Relaxed point defects in CdInTeSb (Pmm2)

Each is one defect in a periodic cell, named by the atoms that it adds and removes. Nearby atoms may have rearranged, and its site needn't be the most stable one. Unless it was free, the lattice is the bulk crystal's, which may come from another functional.

Cd in place of one Sb atom (Cd13In12Sb11Te12, charge +1), loosely relaxed in r2SCAN:
48
Lattice="-9.3919 0 6.5224 9.3919 0 6.5224 0 13.8993 0" pbc="T T T"
Te -0.016 2.38 1.511
Te -0.038 11.511 1.507
Te -0.021 6.955 1.596
In 2.362 6.941 3.224
In -2.272 2.435 3.271
In -2.299 11.492 3.271
In -2.336 6.963 3.354
In 2.266 2.42 3.476
In 2.2 11.44 3.495
Cd 1.445 13.895 4.364
Sb -2.289 0.014 4.743
Sb -2.351 4.656 4.936
Sb 2.372 4.765 4.916
Sb 2.362 9.105 4.932
Sb 7.029 9.22 4.882
Sb -2.369 9.27 4.941
Sb -6.982 0.002 4.956
Cd -4.718 4.583 6.385
Cd 0.024 4.702 6.354
Cd 4.713 4.688 6.367
Cd 0.006 9.203 6.359
Cd 4.708 9.206 6.374
Cd -4.725 9.332 6.412
Cd -4.594 13.898 6.432
Cd 5.237 0.009 6.777
Cd -0.431 13.885 6.774
Te 0.012 2.38 8.148
Te -4.708 6.95 8.053
Te 4.66 11.528 8.147
Te -4.764 2.309 8.164
Te 4.676 2.382 8.16
Te -0.022 6.95 8.154
Te 4.731 6.946 8.158
Te -0.009 11.507 8.17
Te -4.802 11.609 8.188
In -2.418 2.384 9.827
In -2.406 6.944 9.797
In 2.359 6.95 9.82
In -2.451 11.505 9.835
In 2.338 2.302 9.908
In 2.332 11.601 9.911
Sb -2.305 13.896 11.296
Sb -2.354 4.667 11.405
Sb 2.35 4.652 11.404
Sb 2.359 9.25 11.403
Cd -0.002 9.208 12.835
Cd -0.001 0 12.897
Cd -0.004 4.692 12.854

Cd in place of one Sb atom (Cd13In12Sb11Te12, charge -2, atomic moments summing to 0.4 μB), relaxed in r2SCAN:
48
Lattice="-9.3919 0 6.5224 9.3919 0 6.5224 0 13.8993 0" pbc="T T T"
Te -0.05 2.348 1.529
Te -0.051 11.575 1.547
Te 0.033 6.95 1.625
In 2.335 1.872 3.334
In -2.273 2.364 3.341
In -2.324 6.945 3.295
In -2.285 11.539 3.348
In 2.359 12.037 3.335
In 2.345 6.953 3.521
Sb 2.354 4.453 4.722
Sb 2.34 9.455 4.721
Sb -2.258 0.003 4.863
Sb -7.037 4.647 4.919
Sb -2.311 4.669 4.93
Sb 6.989 4.676 4.923
Sb -2.299 9.224 4.925
Sb 7 9.231 4.931
Sb -7.05 9.251 4.922
Sb 6.957 13.896 4.862
Sb -7.047 0 4.963
Cd 2.346 0.007 5.392
Cd 0.118 4.641 6.329
Cd 0.116 9.266 6.348
Cd 4.572 9.259 6.332
Cd -4.602 13.897 6.346
Cd 4.576 4.635 6.351
Cd -4.672 4.652 6.397
Cd -4.669 9.228 6.371
Cd -0.069 0.002 6.605
Cd 4.76 13.892 6.598
Te -4.642 2.32 8.067
Te 0.016 6.947 8.12
Te 4.684 6.953 8.12
Te -4.643 11.562 8.051
Te -0.023 2.393 8.22
Te 4.734 2.381 8.22
Te -4.729 6.95 8.153
Te -0.034 11.515 8.224
Te 4.724 11.505 8.222
In 2.35 6.95 9.848
In -2.371 6.956 9.817
In 2.353 2.307 9.894
In -2.409 2.359 9.87
In -2.422 11.538 9.864
In 2.347 11.59 9.897
Cd -0.096 0.005 12.878
Cd -0.029 4.675 12.884
Cd -0.03 9.247 12.915

In in place of one Te atom (Cd12In13Sb12Te11, charge +3), relaxed in r2SCAN:
48
Lattice="-9.3919 0 6.5224 9.3919 0 6.5224 0 13.8993 0" pbc="T T T"
Te 0.001 6.959 1.673
Te -0.002 11.569 1.679
In -2.378 7.018 3.336
In 2.405 7 3.309
In -2.387 11.512 3.335
In 2.405 11.546 3.307
In -2.725 2.315 3.578
In 2.865 2.326 3.682
Sb 6.952 0.018 4.892
Sb -6.957 4.643 4.923
Sb 6.95 4.602 4.911
Sb -2.32 4.697 4.894
Sb 2.33 4.718 4.924
Sb -7.03 9.264 4.944
Sb 2.327 9.274 4.916
Sb -2.317 13.832 4.892
Sb 2.326 13.831 4.919
Sb -6.962 13.893 4.94
Sb -2.326 9.266 4.968
Sb 7.083 9.263 5.011
Cd -0.008 -0.001 6.423
Cd -0.006 4.643 6.421
Cd -4.635 4.669 6.443
Cd -4.685 9.255 6.407
Cd 0.013 9.276 6.449
Cd 4.669 9.276 6.359
Cd -4.629 13.856 6.446
Cd 4.623 4.711 6.496
Cd 4.627 13.849 6.485
In 7.732 2.292 7.033
Te -4.601 2.314 8.12
Te 0.008 2.321 8.109
Te 4.539 2.329 8.175
Te 0.019 6.938 8.165
Te -4.647 6.953 8.161
Te 4.698 7.011 8.155
Te 4.695 11.546 8.151
Te -4.648 11.561 8.154
Te 0.023 11.605 8.171
In -2.271 2.316 9.793
In -2.313 11.483 9.85
In 2.197 2.312 9.944
In -2.31 7.03 9.863
In 2.37 6.976 9.871
In 2.375 11.561 9.882
Cd 0.022 5.066 12.632
Cd 0.012 13.446 12.629
Cd 0.057 9.268 12.987

In in place of one Cd atom (Cd23In25Sb24Te24, charge +1), relaxed in r2SCAN:
96
Lattice="-9.3919 0 13.0448 -9.3919 0 -13.0448 -9.3919 -13.8993 0" pbc="T T T"
Te -14.087 -6.949 -11.414
In -16.399 -11.595 -9.677
In -11.745 -6.951 -9.689
In -16.43 -6.947 -9.69
In -11.775 -2.303 -9.678
Sb -16.442 -9.27 -8.126
Sb -11.733 -4.628 -8.127
Sb -11.74 0.001 -8.107
Sb -7.044 -0.001 -8.107
Cd -18.784 -9.273 -6.635
Cd -14.089 -9.275 -6.635
Cd -14.086 -4.624 -6.635
Cd -9.392 -4.626 -6.635
Cd -9.392 0 -6.631
Te -18.782 -11.587 -4.892
Te -14.079 -11.591 -4.878
Te -18.783 -6.954 -4.894
Te -14.087 -6.949 -4.898
Te -9.392 -6.945 -4.894
Te -14.097 -2.308 -4.877
Te -9.392 -2.312 -4.892
In -21.129 -11.578 -3.172
In -16.437 -11.577 -3.171
In -11.718 -11.528 -3.185
In -21.129 -6.965 -3.176
In -16.437 -6.965 -3.177
In -11.738 -6.934 -3.177
In -7.045 -6.935 -3.175
In -16.456 -2.371 -3.184
In -11.737 -2.323 -3.171
In -7.046 -2.321 -3.172
Sb -21.128 -9.27 -1.597
Sb -16.44 -9.269 -1.597
Sb -11.748 -9.245 -1.587
Sb -16.427 -4.654 -1.587
Sb -11.736 -4.63 -1.597
Sb -7.048 -4.629 -1.597
Sb -16.389 0.001 -1.633
Sb -11.74 0 -1.61
Sb -7.042 0 -1.61
Sb -2.393 0.001 -1.635
Cd -23.467 -9.262 -0.11
Cd -18.784 -9.268 -0.11
Cd -14.1 -9.261 -0.11
Cd -9.392 -9.243 -0.123
Cd -18.784 -4.655 -0.123
Cd -14.075 -4.638 -0.11
Cd -9.392 -4.63 -0.11
Cd -4.708 -4.637 -0.111
Cd -14.054 0 -0.079
Cd -9.391 0 -0.111
Cd -4.728 0 -0.081
Te -23.469 -11.576 1.63
Te -18.783 -11.585 1.631
Te -14.098 -11.576 1.63
Te -9.39 -11.605 1.615
Te -9.392 -6.951 1.64
Te -18.783 -6.947 1.64
Te -14.087 -6.949 1.632
Te -18.784 -2.293 1.614
Te -14.076 -2.323 1.631
Te -9.391 -2.314 1.631
Te -4.705 -2.322 1.63
In -21.123 -11.58 3.359
In -16.444 -11.583 3.359
In -11.775 -11.593 3.367
In -16.431 -6.953 3.356
In -11.745 -6.945 3.356
In -16.4 -2.305 3.366
In -11.731 -2.316 3.359
In -7.051 -2.319 3.359
Sb -21.134 -13.898 4.919
Sb -21.134 -9.265 4.926
Sb -16.434 -9.268 4.925
Sb -11.735 -9.269 4.919
Sb -16.442 -4.629 4.918
Sb -11.743 -4.631 4.925
Sb -7.04 -4.634 4.926
Sb -7.041 -0.001 4.919
Cd -23.471 -13.898 6.412
Cd -18.784 -9.254 6.401
Cd -14.087 -9.274 6.41
Cd -14.089 -4.625 6.409
Cd -9.392 -4.647 6.4
Cd -9.392 0.001 6.388
Cd -4.705 -0.001 6.413
Te -18.78 -11.587 8.144
Te -14.088 -6.949 8.148
Te -9.392 -2.312 8.142
Te -14.095 -11.591 8.165
Te -14.078 -2.307 8.164
In -16.451 -11.53 9.862
In -11.721 -2.369 9.86
Sb -16.428 -9.246 11.459
Sb -11.747 -4.653 11.458
In -18.783 -13.898 12.872

Te in place of one Sb atom (Cd24In24Sb23Te25, charge +1), relaxed in r2SCAN:
96
Lattice="-9.3919 0 13.0448 -9.3919 0 -13.0448 -9.3919 -13.8993 0" pbc="T T T"
Te -14.091 -6.947 -11.417
In -16.439 -11.455 -9.764
In -16.439 -6.934 -9.707
In -11.743 -6.95 -9.696
In -11.757 -2.335 -9.691
Sb -11.743 0 -8.151
Te -7.052 -0.002 -8.194
Sb -16.439 -9.243 -8.08
Sb -11.75 -4.64 -8.121
Cd -18.809 -9.257 -6.629
Cd -14.069 -9.258 -6.628
Cd -14.093 -4.627 -6.633
Cd -9.418 -4.643 -6.628
Cd -9.468 0 -6.585
Te -18.767 -11.58 -4.896
Te -14.111 -11.581 -4.895
Te -9.392 -6.956 -4.893
Te -18.786 -6.943 -4.893
Te -14.092 -6.944 -4.892
Te -14.093 -2.312 -4.89
Te -9.375 -2.319 -4.894
In -21.14 -11.586 -3.172
In -11.738 -11.587 -3.173
In -21.134 -6.951 -3.173
In -11.741 -6.951 -3.173
In -7.046 -6.95 -3.171
In -16.439 -6.948 -3.171
In -16.44 -2.318 -3.167
In -11.748 -2.316 -3.171
In -16.439 -11.581 -3.149
In -7.046 -2.317 -3.149
Sb -21.133 -9.27 -1.601
Sb -16.439 -9.261 -1.599
Sb -11.746 -9.27 -1.602
Sb -16.439 -4.633 -1.599
Sb -11.74 -4.633 -1.602
Sb -7.047 -4.638 -1.599
Sb -16.44 0.001 -1.607
Sb -11.735 -0.001 -1.604
Sb -7.048 0 -1.599
Sb -2.36 -0.001 -1.604
Cd -23.484 -9.26 -0.119
Cd -18.785 -9.272 -0.116
Cd -14.092 -9.272 -0.116
Cd -9.395 -9.26 -0.118
Cd -18.788 -4.641 -0.122
Cd -14.092 -4.641 -0.119
Cd -9.394 -4.628 -0.116
Cd -4.701 -4.628 -0.117
Cd -14.093 -0.001 -0.139
Cd -9.392 -0.001 -0.118
Cd -4.702 -0.001 -0.119
Te -23.482 -11.602 1.631
Te -18.785 -11.588 1.627
Te -14.092 -11.589 1.628
Te -9.398 -11.601 1.632
Te -18.785 -6.952 1.628
Te -14.09 -6.954 1.628
Te -9.396 -6.946 1.628
Te -18.79 -2.301 1.631
Te -14.09 -2.3 1.631
Te -9.396 -2.312 1.628
Te -4.701 -2.312 1.628
In -16.438 -6.969 3.341
In -11.743 -6.95 3.35
In -16.44 -2.448 3.279
In -21.123 -11.566 3.353
In -16.438 -11.586 3.351
In -11.756 -11.564 3.354
In -11.733 -2.334 3.353
In -7.048 -2.317 3.35
Sb -21.128 -9.26 4.923
Sb -16.439 -9.272 4.927
Sb -11.75 -9.259 4.925
Sb -11.736 -4.64 4.923
Sb -7.047 -4.632 4.926
Sb -11.75 -0.001 4.894
Sb -7.049 -0.002 4.923
Sb -16.44 -4.658 4.964
Cd -18.785 -9.274 6.411
Cd -14.092 -9.273 6.412
Cd -14.069 -4.642 6.415
Cd -9.394 -4.627 6.41
Cd -9.401 -0.001 6.41
Cd -4.699 0 6.412
Cd -14.032 -0.001 6.453
Te -14.11 -2.321 8.149
Te -18.785 -11.589 8.154
Te -14.094 -11.587 8.155
Te -14.09 -6.955 8.151
Te -9.394 -2.312 8.154
In -16.44 -11.579 9.879
In -11.738 -2.315 9.872
Sb -16.44 -9.265 11.447
Sb -11.747 -4.631 11.441
Cd -9.395 0 12.907

Sb in place of one Te atom (Cd24In24Sb25Te23, charge -1), relaxed in r2SCAN:
96
Lattice="-9.3919 0 13.0448 -9.3919 0 -13.0448 -9.3919 -13.8993 0" pbc="T T T"
Te -14.094 -6.953 -11.415
In -16.563 -11.584 -9.778
In -16.448 -6.978 -9.676
In -11.743 -6.951 -9.689
In -11.725 -2.289 -9.679
Sb -21.144 -13.864 -8.124
Sb -16.423 -13.866 -8.125
Sb -16.425 -9.304 -8.124
Sb -11.74 -4.627 -8.129
Cd -18.784 -9.262 -6.655
Cd -9.391 -0.007 -6.656
Cd -14.097 -9.267 -6.644
Cd -14.087 -4.633 -6.641
Cd -9.392 -4.633 -6.638
Te -18.782 -11.586 -4.899
Te -14.085 -11.585 -4.893
Te -18.783 -6.95 -4.889
Te -9.392 -6.953 -4.894
Te -14.097 -6.945 -4.899
Te -14.077 -2.322 -4.897
Te -9.392 -2.316 -4.888
In -21.131 -11.583 -3.171
In -16.433 -11.582 -3.171
In -11.741 -11.584 -3.156
In -21.131 -6.951 -3.168
In -16.435 -6.95 -3.169
In -11.749 -6.956 -3.176
In -7.034 -6.953 -3.177
In -16.426 -2.311 -3.177
In -11.74 -2.317 -3.169
In -7.043 -2.314 -3.168
Sb -16.426 -13.897 -1.597
Sb -21.141 -9.268 -1.594
Sb -16.429 -9.267 -1.595
Sb -11.716 -9.251 -1.604
Sb -16.437 -4.631 -1.607
Sb -11.739 -4.635 -1.607
Sb -7.045 -4.633 -1.607
Sb -16.457 -0.016 -1.609
Sb -11.746 0 -1.597
Sb -2.32 -0.018 -1.606
Cd -23.497 -13.884 -0.12
Cd -18.782 -13.894 -0.121
Cd -14.065 -13.883 -0.119
Cd -23.501 -9.282 -0.117
Cd -18.785 -9.272 -0.119
Cd -14.069 -9.282 -0.117
Cd -9.393 -9.31 -0.054
Cd -18.784 -4.639 -0.12
Cd -14.088 -4.633 -0.12
Cd -9.392 -4.624 -0.12
Cd -4.696 -4.633 -0.12
Sb -9.392 -11.581 1.545
Te -23.489 -11.584 1.647
Te -18.783 -11.584 1.632
Te -14.078 -11.584 1.648
Te -18.783 -6.957 1.631
Te -14.08 -6.953 1.63
Te -9.391 -6.922 1.621
Te -18.783 -2.339 1.618
Te -14.095 -2.312 1.629
Te -9.391 -2.306 1.632
Te -4.687 -2.312 1.629
In -21.146 -11.583 3.338
In -16.42 -11.583 3.339
In -11.612 -11.585 3.267
In -16.432 -6.953 3.356
In -11.726 -6.975 3.368
In -16.449 -2.293 3.366
In -11.743 -2.314 3.355
In -7.038 -2.317 3.355
Sb -21.135 -13.893 4.919
Sb -16.432 -13.896 4.918
Sb -21.135 -9.273 4.92
Sb -16.433 -9.273 4.92
Sb -11.751 -9.302 4.921
Sb -16.435 -4.629 4.917
Sb -11.74 -4.637 4.917
Sb -7.043 -4.639 4.917
Cd -18.783 -13.897 6.398
Cd -18.784 -9.27 6.399
Cd -14.078 -9.266 6.402
Cd -14.088 -4.633 6.405
Cd -9.392 -4.632 6.407
Cd -14.096 -0.002 6.401
Cd -4.688 -0.002 6.401
Te -14.076 -6.945 8.148
Te -14.098 -2.321 8.148
Te -18.782 -11.584 8.154
Te -14.088 -11.584 8.151
Te -9.391 -2.312 8.151
In -16.432 -11.58 9.889
In -11.748 -2.312 9.868
Sb -16.462 -9.247 11.44
Sb -11.739 -4.631 11.438
Cd -18.779 -13.848 12.987

Cd in place of one In atom (Cd25In23Sb24Te24, charge -1), relaxed in r2SCAN:
96
Lattice="-9.3919 0 13.0448 -9.3919 0 -13.0448 -9.3919 -13.8993 0" pbc="T T T"
Te -14.093 -6.954 -11.422
Cd -16.437 -11.588 -9.793
In -16.435 -6.992 -9.659
In -11.747 -6.962 -9.697
In -11.733 -2.302 -9.698
Sb -16.44 -13.855 -8.18
Sb -16.439 -9.318 -8.182
Sb -21.117 -13.886 -8.125
Sb -11.741 -4.632 -8.137
Cd -18.735 -9.243 -6.67
Cd -14.143 -9.246 -6.667
Cd -14.095 -4.632 -6.654
Cd -9.388 -4.634 -6.653
Cd -9.344 -0.021 -6.665
Te -18.786 -11.582 -4.918
Te -14.087 -11.584 -4.918
Te -18.786 -6.938 -4.897
Te -14.086 -6.939 -4.897
Te -9.394 -6.947 -4.898
Te -14.087 -2.318 -4.9
Te -9.394 -2.327 -4.897
In -21.117 -11.58 -3.187
In -16.436 -11.581 -3.2
In -11.755 -11.581 -3.188
In -7.044 -6.955 -3.175
In -21.125 -6.946 -3.178
In -16.437 -6.948 -3.179
In -11.747 -6.946 -3.178
In -16.437 -2.311 -3.177
In -11.734 -2.32 -3.179
In -7.044 -2.317 -3.18
Sb -25.829 -13.897 -1.602
Sb -16.437 -13.893 -1.612
Sb -21.133 -9.261 -1.617
Sb -16.436 -9.27 -1.608
Sb -11.74 -9.262 -1.618
Sb -16.438 -4.632 -1.605
Sb -11.742 -4.633 -1.604
Sb -7.045 -4.633 -1.605
Sb -11.742 -0.002 -1.622
Sb -2.347 -0.002 -1.621
Cd -23.47 -13.879 -0.119
Cd -18.789 -13.893 -0.126
Cd -14.084 -13.894 -0.127
Cd -23.47 -9.287 -0.115
Cd -18.788 -9.271 -0.122
Cd -14.084 -9.272 -0.123
Cd -9.403 -9.287 -0.116
Cd -18.786 -4.628 -0.116
Cd -14.089 -4.627 -0.116
Cd -9.394 -4.637 -0.116
Cd -4.696 -4.638 -0.116
Te -23.442 -11.585 1.596
Te -18.78 -11.584 1.632
Te -14.093 -11.585 1.631
Te -9.432 -11.583 1.598
Te -18.785 -6.953 1.624
Te -14.088 -6.953 1.623
Te -9.386 -6.954 1.622
Te -18.779 -2.311 1.621
Te -14.096 -2.31 1.622
Te -9.393 -2.311 1.623
Te -4.695 -2.311 1.623
In -21.159 -11.58 3.319
In -16.436 -11.584 3.341
In -11.715 -11.581 3.318
In -11.734 -6.962 3.346
In -11.748 -2.303 3.345
In -16.436 -6.954 3.351
In -16.438 -2.279 3.385
In -7.044 -2.316 3.35
Sb -21.148 -13.887 4.919
Sb -16.435 -13.896 4.915
Sb -21.15 -9.276 4.924
Sb -16.437 -9.272 4.918
Sb -11.727 -9.276 4.921
Sb -16.438 -4.637 4.901
Sb -11.742 -4.632 4.907
Sb -7.044 -4.634 4.898
Cd -18.795 -9.263 6.391
Cd -14.08 -9.263 6.391
Cd -14.095 -4.634 6.391
Cd -9.387 -4.632 6.39
Cd -14.14 -0.022 6.373
Cd -9.401 -0.002 6.389
Cd -4.687 -0.002 6.39
Te -18.787 -11.584 8.14
Te -14.086 -11.583 8.141
Te -14.087 -6.947 8.147
Te -14.086 -2.326 8.147
Te -9.394 -2.318 8.144
In -16.436 -11.581 9.868
In -11.747 -2.32 9.865
Sb -16.436 -9.266 11.448
Sb -11.741 -4.633 11.441
Cd -18.794 -13.877 12.928
